Relaxed crystal structures

HfAsTe (Immm), relaxed in r2SCAN+D4:
{"group": "Immm", "cell": {"a": 3.732, "b": 5.614, "c": 13.275}, "sites": [["Hf", "4i", 0, 0, 0.3761], ["As", "4g", 0, 0.2775, 0], ["Te", "4j", 0.5, 0, 0.2051]]}
